Relaxed surfaces of SmPt2Zn3 (P6/mmm)

Miller indices refer to the conventional cell with roughly a = 5.4 Å, c = 4.3 Å. A slab's termination, or an adsorbate's site, needn't be the most stable one. Unless it was free, the lattice is the bulk crystal's, which may come from another functional.

A (10-10) slab with O added as an adsorbate (1 O, 8 Pt, 4 Sm and 12 Zn atoms), relaxed in RPBE with the first 12 atoms held:
25
Lattice="4.3124 5.4301 0 -4.3124 5.4301 0 0 0 23.2976" pbc="T T F"
Pt 0 2.715 6.871
Pt 0 8.145 6.871
Zn -2.156 4.098 7.13
Zn 2.156 4.098 7.13
Zn -2.156 6.762 7.13
Zn 2.156 6.762 7.13
Pt 0 0 7.998
Pt 0 5.43 7.998
Sm 0 2.715 9.615
Zn -2.156 5.43 9.615
Zn 2.156 5.43 9.615
Sm 0 8.145 9.615
Pt 0.005 5.429 11.2
Pt 4.308 5.429 11.2
Zn 2.156 6.867 11.838
Zn 2.156 4.026 11.911
Zn -2.156 6.809 11.893
Zn -2.156 4.059 11.983
Pt 0.024 2.729 12.901
Pt -0.024 8.159 12.903
Sm 0.162 5.448 14.236
Sm 4.152 5.449 14.236
Zn -2.157 7.754 14.385
Zn 2.157 8.095 14.367
O 2.157 5.886 14.984

A (10-10) slab with O added as an adsorbate (1 O, 8 Pt, 4 Sm and 12 Zn atoms), relaxed in RPBE with the first 12 atoms held:
25
Lattice="4.3124 5.4301 0 -4.3124 5.4301 0 0 0 23.2976" pbc="T T F"
Pt 0 2.715 6.871
Pt 0 8.145 6.871
Zn -2.156 4.098 7.13
Zn 2.156 4.098 7.13
Zn -2.156 6.762 7.13
Zn 2.156 6.762 7.13
Pt 0 0 7.998
Pt 0 5.43 7.998
Sm 0 2.715 9.615
Zn -2.156 5.43 9.615
Zn 2.156 5.43 9.615
Sm 0 8.145 9.615
Pt 0.009 5.43 11.195
Pt 4.303 5.43 11.195
Zn 2.156 4.017 11.897
Zn -2.156 4.052 11.902
Zn -2.156 6.808 11.902
Zn 2.156 6.844 11.897
Pt 0 2.715 12.9
Pt 0 8.145 12.9
Sm 0.176 5.43 14.264
Sm 4.137 5.43 14.264
Zn -2.156 2.984 14.36
Zn -2.156 7.876 14.36
O 2.156 5.43 15.058

A (10-10) slab (8 Pt, 4 Sm and 12 Zn atoms), relaxed in RPBE with the first 12 atoms held:
24
Lattice="4.3124 5.4301 0 -4.3124 5.4301 0 0 0 23.2976" pbc="T T F"
Pt 0 2.715 6.871
Pt 0 8.145 6.871
Zn -2.156 4.098 7.13
Zn 2.156 4.098 7.13
Zn -2.156 6.762 7.13
Zn 2.156 6.762 7.13
Pt 0 0 7.998
Pt 0 5.43 7.998
Sm 0 2.715 9.615
Zn -2.156 5.43 9.615
Zn 2.156 5.43 9.615
Sm 0 8.145 9.615
Pt 0 0.002 11.18
Pt 0 5.432 11.18
Zn -2.156 6.821 11.912
Zn 2.156 6.821 11.913
Zn -2.156 4.06 11.973
Zn 2.156 4.058 11.971
Pt 0 2.728 12.894
Pt 0 8.158 12.894
Sm -0.001 0.017 14.124
Sm 0.001 5.447 14.124
Zn -2.156 7.985 14.396
Zn 2.156 7.984 14.394

A (11-20) slab with O added as an adsorbate (1 O, 12 Pt, 6 Sm and 18 Zn atoms), relaxed in RPBE with the first 22 atoms held:
37
Lattice="8.6248 0 0 0 9.4052 0 0 0 23.6051" pbc="T T F"
Zn 2.156 2.575 6.629
Zn 6.469 2.575 6.629
Zn 2.156 9.353 7.648
Zn 6.469 9.353 7.648
Pt 0 1.564 7.821
Pt 4.312 1.564 7.821
Sm 0 4.717 7.977
Sm 4.312 4.717 7.977
Pt 0 7.942 8.07
Pt 4.312 7.942 8.07
Zn 2.156 6.942 9.054
Zn 6.469 6.942 9.054
Zn 2.156 2.254 9.228
Zn 6.469 2.254 9.228
Pt 0 3.127 10.553
Pt 4.312 3.127 10.553
Zn 2.156 4.664 10.553
Zn 6.469 4.664 10.553
Pt 0 6.189 10.553
Pt 4.312 6.189 10.553
Sm 0 9.377 10.553
Sm 4.312 9.377 10.553
Zn 2.156 2.174 11.839
Zn 6.469 2.289 11.896
Zn 2.156 7.12 11.899
Zn 6.469 6.969 12.017
Pt 4.319 7.966 13.021
Pt 8.618 7.966 13.021
Pt 4.335 1.579 13.307
Pt 8.603 1.579 13.307
Sm 0.164 4.736 13.256
Sm 4.149 4.736 13.256
Zn 6.469 9.342 13.515
Zn 2.156 9.358 13.527
O 2.156 4.554 14.123
Zn 2.156 2.45 14.488
Zn 6.469 2.54 14.518
